Relaxed structures from a DFT study of W on Sc's site at the antiphase boundary on (111) in Al3Sc (Pm-3m); with a shift of 1/2[1-10]

They can include metastable forms, forms that only their symmetry keeps from distorting, and reference structures, such as a clean host or a free molecule. Many lattices were held, and may come from another functional. Learned potentials proposed many of the starting structures, and made any amorphous part.

A periodic cell with the fault and a point defect at one site (90 Al, 29 Sc and 1 W atoms), relaxed in r2SCAN:
120
Lattice="8.668 -5.0045 0 0 10.0089 0 -1.3233 -0.764 23.8089" pbc="T T T"
Sc 5.719 -3.371 1.208
Al 1.385 -0.869 1.211
Al 4.274 -0.869 1.211
Al 7.161 -0.87 1.212
Al -0.06 1.634 1.211
Sc 2.829 1.634 1.208
Al 5.718 1.632 1.212
Al 1.384 4.136 1.211
Al 4.273 4.136 1.212
Al 7.163 4.136 1.212
Sc -0.06 6.638 1.208
Al 2.828 6.637 1.212
Al 7.16 -4.205 3.584
Sc 2.826 -1.703 3.568
Al 5.716 -1.706 3.583
Al 1.386 0.8 3.58
Al 4.272 0.8 3.583
Al 7.164 0.799 3.582
Sc -0.061 3.299 3.568
Al 2.829 3.3 3.583
Sc 5.718 3.301 3.571
Al 1.381 5.804 3.583
Al 4.274 5.805 3.582
Al -0.061 8.303 3.584
Al 4.275 -2.531 5.939
Al 7.17 -2.528 5.943
Al 2.828 -0.037 5.944
Al 1.382 2.468 5.944
Al 7.16 2.472 5.948
Al -0.055 4.968 5.939
Al 5.721 4.965 5.948
Al 1.396 7.473 5.943
Sc -0.068 -0.039 5.967
Sc 5.718 -0.023 5.969
Al 4.287 2.475 5.951
Sc 2.839 4.964 5.969
Sc 5.726 -3.358 8.309
Al 1.375 -0.862 8.32
Al 4.303 -0.852 8.324
Al 7.149 -0.854 8.319
Al -0.059 1.621 8.32
Sc 2.83 1.634 8.322
Al 5.726 1.653 8.331
Al 4.294 4.133 8.331
Al 7.169 4.139 8.336
Al 1.413 4.153 8.324
Sc -0.045 6.638 8.309
Al 2.835 6.618 8.319
W 5.759 3.325 10.457
Sc 2.858 -1.702 10.579
Sc -0.045 3.326 10.579
Al 1.402 0.809 10.722
Al 7.136 0.888 10.747
Al 4.337 5.737 10.747
Al 7.17 -4.249 10.766
Al 5.745 -1.692 10.773
Al 4.35 0.864 10.767
Al 2.923 3.335 10.767
Al 1.407 5.821 10.773
Al -0.095 8.334 10.766
Al 7.232 2.552 13.014
Al 5.826 4.987 13.014
Al 4.368 -2.506 13.056
Al 0.072 0.042 13.124
Al 2.951 0.037 13.069
Al 5.824 -0.011 13.139
Al 1.508 2.537 13.069
Al 0.014 5.036 13.056
Al 2.903 5.049 13.139
Sc 4.404 2.543 13.21
Sc 7.268 -2.51 13.262
Sc 1.46 7.549 13.262
Al 5.825 -3.319 15.549
Al 1.5 -0.799 15.542
Sc 4.386 -0.817 15.539
Al 7.274 -0.804 15.539
Al 0.058 1.698 15.542
Al 2.943 1.699 15.519
Al 5.83 1.69 15.527
Sc 1.485 4.207 15.539
Al 4.379 4.204 15.527
Sc 7.269 4.197 15.513
Al 0.038 6.704 15.549
Al 2.941 6.701 15.539
Al 7.28 -4.138 17.912
Al 2.94 -1.641 17.916
Al 5.837 -1.641 17.914
Sc 1.505 0.869 17.898
Al 4.391 0.869 17.911
Sc 7.276 0.867 17.899
Al 0.049 3.366 17.916
Al 2.949 3.368 17.911
Al 5.824 3.363 17.909
Al 1.497 5.876 17.914
Sc 4.389 5.868 17.899
Al 0.056 8.374 17.912
Al 4.395 -2.467 20.278
Sc 7.285 -2.468 20.292
Al 0.055 0.032 20.278
Al 2.952 0.033 20.277
Al 5.835 0.033 20.28
Al 1.504 2.54 20.277
Sc 4.393 2.536 20.292
Al 7.283 2.538 20.275
Al 0.061 5.04 20.278
Al 2.946 5.037 20.28
Al 5.84 5.038 20.275
Sc 1.505 7.543 20.292
Al 5.838 -3.302 22.649
Al 1.505 -0.8 22.648
Al 7.283 -0.799 22.648
Al 0.06 1.704 22.648
Al 2.949 1.703 22.65
Al 5.839 1.703 22.65
Al 4.394 4.205 22.65
Al 0.059 6.707 22.649
Al 2.95 6.707 22.648
Sc 4.394 -0.8 22.654
Sc 1.504 4.205 22.654
Sc 7.284 4.205 22.651

A periodic cell with the fault and a point defect at one site (90 Al, 29 Sc and 1 W atoms), relaxed in r2SCAN:
120
Lattice="8.668 -5.0045 0 0 10.0089 0 -1.3233 -0.764 23.8089" pbc="T T T"
Sc 5.719 -3.372 1.215
Al 1.386 -0.869 1.216
Al 4.272 -0.87 1.217
Al 7.165 -0.87 1.216
Al -0.06 1.635 1.216
Sc 2.829 1.634 1.222
Al 5.718 1.636 1.217
Al 1.383 4.135 1.217
Al 4.276 4.134 1.217
Al 7.162 4.135 1.216
Sc -0.061 6.638 1.215
Al 2.829 6.64 1.216
Al 7.156 -4.208 3.587
Sc 2.827 -1.694 3.582
Al 5.72 -1.709 3.587
Al 1.39 0.802 3.591
Al 4.266 0.801 3.592
Al 7.168 0.797 3.585
Sc -0.054 3.295 3.582
Al 2.827 3.294 3.592
Sc 5.705 3.294 3.584
Al 1.38 5.808 3.587
Al 4.275 5.809 3.585
Al -0.066 8.301 3.587
Al 4.263 -2.527 5.953
Al 7.182 -2.529 5.957
Sc -0.071 -0.041 5.951
Al 2.832 -0.018 5.976
Sc 5.732 -0.042 5.95
Al 1.401 2.461 5.976
Al 4.259 2.459 5.981
Al 7.151 2.472 5.956
Al -0.057 4.955 5.953
Sc 2.829 4.985 5.95
Al 5.716 4.956 5.956
Al 1.401 7.484 5.957
W 2.835 1.637 8.212
Sc 5.723 -3.37 8.311
Al 7.157 -0.866 8.309
Al 1.408 -0.818 8.301
Al 4.272 -0.806 8.309
Al -0.004 1.628 8.301
Al 5.669 1.619 8.307
Al 1.438 4.103 8.309
Al 4.237 4.1 8.307
Al 7.19 4.151 8.309
Sc -0.057 6.641 8.311
Al 2.829 6.631 8.309
Sc 2.851 -1.701 10.567
Al 1.439 0.831 10.623
Sc -0.048 3.32 10.567
Sc 5.754 3.322 10.569
Al 5.739 -1.677 10.746
Al 4.275 0.845 10.7
Al 7.16 0.807 10.705
Al 2.869 3.28 10.7
Al 1.417 5.809 10.746
Al 4.279 5.797 10.705
Al 7.212 -4.185 10.758
Al -0.018 8.338 10.758
Al 2.909 0.02 13.023
Al 1.472 2.509 13.023
Al 4.365 -2.484 13.063
Al 0.043 0.025 13.115
Al 5.83 0.031 13.125
Al 7.26 2.518 13.071
Al 0.031 5.022 13.063
Al 2.942 5.033 13.125
Al 5.811 5.029 13.071
Sc 4.367 2.521 13.243
Sc 7.252 -2.479 13.267
Sc 1.479 7.52 13.267
Al 1.498 -0.803 15.546
Sc 4.382 -0.798 15.528
Al 7.279 -0.796 15.543
Al 0.053 1.699 15.546
Al 2.933 1.693 15.536
Al 5.84 1.7 15.538
Sc 1.499 4.194 15.528
Al 4.392 4.208 15.538
Sc 7.277 4.201 15.537
Al 2.95 6.701 15.543
Al 5.82 -3.311 15.551
Al 0.043 6.696 15.551
Al 7.281 -4.132 17.918
Al 2.94 -1.64 17.915
Al 5.837 -1.634 17.918
Sc 1.505 0.869 17.904
Al 4.393 0.871 17.916
Sc 7.282 0.868 17.907
Al 0.05 3.366 17.915
Al 2.951 3.369 17.916
Al 5.828 3.365 17.913
Al 1.503 5.872 17.918
Sc 4.393 5.873 17.907
Al 0.062 8.372 17.918
Al 4.396 -2.461 20.281
Sc 7.286 -2.466 20.298
Al 0.06 0.035 20.286
Al 2.955 0.035 20.281
Al 5.837 0.033 20.284
Al 1.508 2.541 20.281
Sc 4.399 2.54 20.297
Al 7.287 2.542 20.281
Al 0.067 5.038 20.281
Al 2.948 5.039 20.284
Al 5.845 5.04 20.281
Sc 1.507 7.543 20.298
Al 5.841 -3.3 22.656
Al 1.507 -0.8 22.657
Sc 4.396 -0.798 22.657
Al 7.285 -0.8 22.656
Al 0.06 1.705 22.657
Al 2.953 1.705 22.657
Al 5.839 1.705 22.656
Sc 1.507 4.206 22.657
Al 4.396 4.204 22.656
Sc 7.284 4.205 22.657
Al 0.063 6.708 22.656
Al 2.95 6.709 22.656

A periodic cell with the fault and a point defect at one site (90 Al, 29 Sc and 1 W atoms), relaxed in r2SCAN:
120
Lattice="8.668 -5.0045 0 0 10.0089 0 -1.3233 -0.764 23.8089" pbc="T T T"
Sc 5.721 -3.376 1.224
Al 1.375 -0.867 1.234
Al 4.271 -0.873 1.221
Al 7.161 -0.868 1.221
Al -0.063 1.624 1.234
Sc 2.819 1.628 1.223
Al 5.713 1.633 1.221
Al 1.38 4.135 1.221
Al 4.27 4.131 1.221
Al 7.166 4.137 1.235
Sc -0.063 6.643 1.224
Al 2.829 6.636 1.221
Al 7.177 -4.22 3.631
Sc 2.836 -1.717 3.566
Al 5.716 -1.725 3.596
Al 1.357 0.784 3.628
Al 4.248 0.798 3.594
Al 7.17 0.809 3.593
Sc -0.069 3.314 3.566
Al 2.815 3.279 3.594
Sc 5.698 3.29 3.568
Al 1.364 5.813 3.596
Al 4.285 5.805 3.593
Al -0.067 8.325 3.631
Al 7.189 -2.576 5.933
Al 4.266 -2.538 5.931
Al 2.778 -0.04 5.926
Sc 5.713 -0.039 5.939
Al 1.354 2.426 5.926
Al 4.276 2.469 5.934
Al 7.18 2.5 5.927
Al -0.065 4.964 5.931
Sc 2.822 4.967 5.939
Al 5.755 4.968 5.927
Al 1.363 7.514 5.933
W -0.075 -0.043 5.961
Al 1.366 -0.855 8.245
Al -0.058 1.61 8.245
Al 7.191 4.152 8.242
Sc 5.701 -3.365 8.3
Al 4.277 -0.864 8.27
Al 7.162 -0.878 8.274
Sc 2.84 1.64 8.297
Al 5.717 1.631 8.273
Al 1.391 4.136 8.27
Al 4.271 4.136 8.273
Sc -0.063 6.62 8.3
Al 2.82 6.641 8.274
Sc 2.839 -1.681 10.543
Sc -0.036 3.299 10.543
Sc 5.752 3.321 10.536
Al 7.192 -4.197 10.747
Al 1.393 0.804 10.688
Al 7.176 0.8 10.715
Al 4.281 5.815 10.715
Al -0.038 8.327 10.747
Al 5.738 -1.69 10.757
Al 4.299 0.818 10.761
Al 2.858 3.314 10.761
Al 1.405 5.814 10.757
Al 4.371 -2.475 13.063
Al 0.06 0.035 13.11
Al 2.933 0.023 13.065
Al 5.831 0.03 13.125
Al 1.487 2.529 13.065
Al 7.263 2.525 13.059
Al 0.042 5.023 13.063
Al 2.941 5.035 13.125
Al 5.818 5.027 13.059
Sc 7.266 -2.478 13.261
Sc 4.381 2.53 13.263
Sc 1.487 7.532 13.261
Al 5.828 -3.309 15.546
Al 1.509 -0.793 15.544
Sc 4.396 -0.799 15.543
Al 7.288 -0.792 15.544
Al 0.068 1.703 15.544
Al 2.939 1.697 15.545
Al 5.849 1.703 15.543
Sc 1.506 4.207 15.543
Al 4.399 4.214 15.543
Sc 7.286 4.207 15.534
Al 0.049 6.701 15.546
Al 2.958 6.707 15.544
Al 7.288 -4.131 17.923
Al 2.944 -1.636 17.922
Al 5.847 -1.633 17.924
Sc 1.513 0.873 17.91
Al 4.4 0.875 17.923
Sc 7.29 0.872 17.909
Al 0.055 3.368 17.922
Al 2.958 3.373 17.923
Al 5.835 3.369 17.921
Al 1.51 5.88 17.924
Sc 4.4 5.877 17.909
Al 0.066 8.377 17.923
Al 4.399 -2.462 20.287
Sc 7.29 -2.463 20.304
Al 0.064 0.037 20.292
Al 2.956 0.038 20.287
Al 5.841 0.036 20.29
Al 1.511 2.541 20.287
Sc 4.4 2.541 20.304
Al 7.289 2.542 20.289
Al 0.068 5.041 20.287
Al 2.952 5.041 20.29
Al 5.846 5.042 20.289
Sc 1.512 7.545 20.304
Al 5.839 -3.302 22.66
Al 1.505 -0.797 22.66
Sc 4.394 -0.799 22.667
Al 7.284 -0.797 22.659
Al 0.062 1.701 22.66
Al 2.951 1.704 22.658
Al 5.841 1.703 22.659
Sc 1.505 4.205 22.667
Al 4.396 4.207 22.659
Sc 7.284 4.205 22.677
Al 0.06 6.708 22.66
Al 2.952 6.707 22.659

A periodic cell with the fault and a point defect at one site (90 Al, 29 Sc and 1 W atoms), relaxed in r2SCAN:
120
Lattice="8.668 -5.0045 0 0 10.0089 0 -1.3233 -0.764 23.8089" pbc="T T T"
Sc 5.717 -3.359 1.212
Al 1.368 -0.865 1.227
Al 4.281 -0.861 1.227
Al 7.152 -0.862 1.226
Al -0.065 1.618 1.227
Sc 2.815 1.625 1.212
Al 1.395 4.138 1.227
Sc -0.051 6.63 1.212
Al 2.829 6.625 1.226
Al 5.716 1.654 1.252
Al 4.29 4.123 1.252
Al 7.143 4.124 1.253
W 5.707 3.295 3.532
Al 7.134 -4.248 3.571
Sc 2.823 -1.707 3.557
Al 5.713 -1.713 3.573
Al 1.384 0.799 3.569
Al 4.289 0.836 3.571
Al 7.137 0.838 3.57
Sc -0.066 3.298 3.557
Al 2.869 3.296 3.571
Al 1.373 5.805 3.573
Al 4.294 5.762 3.57
Al -0.112 8.303 3.571
Al 4.278 -2.55 5.908
Al 7.158 -2.547 5.91
Sc 5.713 -0.058 5.933
Sc -0.048 -0.028 5.934
Al 2.833 -0.024 5.908
Al 1.395 2.465 5.908
Al 4.305 2.486 5.871
Al 7.133 2.484 5.869
Al 5.718 4.935 5.869
Al -0.069 4.98 5.908
Sc 2.807 4.977 5.933
Al 1.373 7.473 5.91
Sc 5.72 -3.377 8.287
Al 1.376 -0.865 8.289
Al 4.291 -0.861 8.284
Al 7.154 -0.868 8.287
Al -0.062 1.624 8.289
Sc 2.837 1.638 8.287
Al 5.717 1.638 8.269
Al 1.4 4.147 8.284
Al 4.277 4.133 8.269
Al 7.169 4.139 8.265
Sc -0.065 6.642 8.287
Al 2.826 6.63 8.287
Sc 2.852 -1.69 10.557
Sc -0.038 3.315 10.557
Sc 5.739 3.313 10.552
Al 1.398 0.807 10.719
Al 7.176 0.808 10.715
Al 4.287 5.811 10.715
Al 7.187 -4.19 10.764
Al 5.743 -1.689 10.766
Al 4.299 0.815 10.767
Al 2.855 3.315 10.767
Al 1.409 5.819 10.766
Al -0.036 8.319 10.764
Al 4.371 -2.48 13.072
Al 0.049 0.029 13.124
Al 2.93 0.019 13.071
Al 5.827 0.027 13.124
Al 1.481 2.528 13.071
Al 7.259 2.527 13.072
Al 0.038 5.025 13.072
Al 2.937 5.032 13.124
Al 5.818 5.023 13.072
Sc 7.264 -2.479 13.27
Sc 4.373 2.525 13.274
Sc 1.485 7.53 13.27
Sc 4.393 -0.8 15.545
Sc 1.504 4.205 15.545
Sc 7.283 4.205 15.546
Al 5.825 -3.31 15.553
Al 1.507 -0.793 15.551
Al 7.285 -0.792 15.551
Al 0.067 1.702 15.551
Al 2.936 1.695 15.556
Al 5.845 1.701 15.553
Al 4.396 4.211 15.553
Al 0.046 6.699 15.553
Al 2.957 6.705 15.551
Al 7.287 -4.133 17.929
Al 2.944 -1.637 17.925
Al 5.842 -1.632 17.929
Sc 1.51 0.872 17.916
Al 4.397 0.87 17.932
Sc 7.289 0.871 17.915
Al 0.054 3.368 17.925
Al 2.952 3.373 17.932
Al 5.835 3.369 17.929
Al 1.507 5.876 17.929
Sc 4.399 5.877 17.915
Al 0.064 8.377 17.929
Al 4.399 -2.459 20.29
Sc 7.289 -2.464 20.312
Al 0.063 0.036 20.293
Al 2.959 0.036 20.291
Al 5.838 0.035 20.294
Al 1.51 2.545 20.291
Sc 4.4 2.54 20.321
Al 7.287 2.546 20.291
Al 0.07 5.039 20.29
Al 2.95 5.038 20.294
Al 5.848 5.038 20.291
Sc 1.511 7.544 20.312
Al 5.84 -3.298 22.663
Al 1.505 -0.798 22.663
Sc 4.396 -0.791 22.673
Al 7.288 -0.799 22.663
Al 0.062 1.702 22.663
Al 2.955 1.706 22.675
Al 5.834 1.709 22.675
Sc 1.513 4.202 22.673
Al 4.397 4.198 22.675
Sc 7.279 4.203 22.672
Al 0.064 6.707 22.663
Al 2.952 6.711 22.663

A periodic cell with the fault and a point defect at one site (90 Al, 29 Sc and 1 W atoms), relaxed in r2SCAN:
120
Lattice="8.668 -5.0045 0 0 10.0089 0 -1.3233 -0.764 23.8089" pbc="T T T"
Sc 5.716 -3.371 1.202
Al 7.161 -0.87 1.204
Al 1.405 -0.829 1.205
Al 4.25 -0.83 1.205
Al -0.016 1.631 1.205
W 2.831 1.634 1.189
Al 5.673 1.633 1.203
Al 1.406 4.096 1.205
Al 4.25 4.096 1.203
Al 7.162 4.135 1.205
Sc -0.061 6.636 1.202
Al 2.828 6.637 1.204
Al 7.17 -4.21 3.55
Sc 2.823 -1.722 3.544
Al 1.405 0.811 3.511
Al 4.245 0.811 3.515
Al 7.149 0.795 3.546
Sc -0.08 3.306 3.544
Al 2.825 3.271 3.515
Sc 5.726 3.306 3.544
Al 4.263 5.793 3.546
Al -0.061 8.314 3.55
Al 5.711 -1.697 3.551
Al 1.385 5.794 3.551
Al 4.267 -2.539 5.914
Al 7.169 -2.532 5.917
Sc -0.059 -0.034 5.924
Al 2.826 -0.029 5.898
Sc 5.708 -0.033 5.923
Al 1.388 2.462 5.898
Al 4.275 2.468 5.902
Al 7.158 2.47 5.915
Al -0.065 4.965 5.914
Sc 2.825 4.96 5.923
Al 5.718 4.964 5.915
Al 1.392 7.474 5.917
Sc 5.72 -3.37 8.29
Al 1.377 -0.867 8.291
Al 4.291 -0.859 8.289
Al 7.155 -0.867 8.293
Al -0.063 1.626 8.291
Sc 2.83 1.634 8.275
Al 5.718 1.626 8.29
Al 1.401 4.145 8.289
Al 4.267 4.139 8.29
Al 7.179 4.145 8.291
Sc -0.059 6.638 8.29
Al 2.827 6.63 8.293
Sc 2.85 -1.693 10.568
Sc -0.041 3.314 10.568
Sc 5.739 3.314 10.57
Al 1.395 0.805 10.713
Al 7.175 0.806 10.718
Al 4.286 5.811 10.718
Al 7.187 -4.19 10.769
Al 5.744 -1.691 10.769
Al 4.296 0.815 10.765
Al 2.853 3.313 10.765
Al 1.408 5.819 10.769
Al -0.035 8.319 10.769
Al 4.369 -2.481 13.077
Al 0.048 0.028 13.128
Al 2.926 0.02 13.076
Al 5.827 0.027 13.128
Al 1.48 2.524 13.076
Al 7.259 2.524 13.078
Al 0.036 5.024 13.077
Al 2.937 5.033 13.128
Al 5.816 5.024 13.078
Sc 7.262 -2.48 13.278
Sc 4.373 2.525 13.276
Sc 1.483 7.53 13.278
Al 5.824 -3.31 15.56
Al 1.507 -0.794 15.56
Sc 4.394 -0.8 15.551
Al 7.285 -0.794 15.557
Al 0.065 1.702 15.56
Al 2.938 1.696 15.563
Al 5.844 1.702 15.557
Sc 1.504 4.205 15.551
Al 4.396 4.21 15.557
Sc 7.282 4.204 15.551
Al 0.046 6.698 15.56
Al 2.955 6.706 15.557
Al 7.285 -4.131 17.935
Al 2.941 -1.638 17.931
Al 5.845 -1.634 17.934
Sc 1.509 0.871 17.936
Al 4.396 0.874 17.934
Sc 7.287 0.871 17.925
Al 0.052 3.366 17.931
Al 2.955 3.371 17.934
Al 5.83 3.366 17.929
Al 1.507 5.879 17.934
Sc 4.398 5.876 17.925
Al 0.065 8.375 17.935
Al 4.403 -2.461 20.297
Sc 7.298 -2.469 20.32
Al 0.066 0.038 20.311
Al 2.952 0.039 20.308
Al 5.843 0.033 20.3
Al 1.51 2.537 20.308
Sc 4.392 2.536 20.319
Al 7.285 2.543 20.296
Al 0.07 5.043 20.297
Al 2.95 5.043 20.3
Al 5.845 5.037 20.296
Sc 1.51 7.555 20.32
Al 5.852 -3.298 22.67
Al 1.506 -0.775 22.701
Sc 4.409 -0.806 22.662
Al 7.288 -0.81 22.67
Al 0.082 1.692 22.701
Al 2.932 1.693 22.701
Al 5.828 1.707 22.67
Sc 1.506 4.221 22.662
Al 4.393 4.193 22.67
Sc 7.272 4.198 22.661
Al 0.07 6.717 22.67
Al 2.943 6.717 22.67
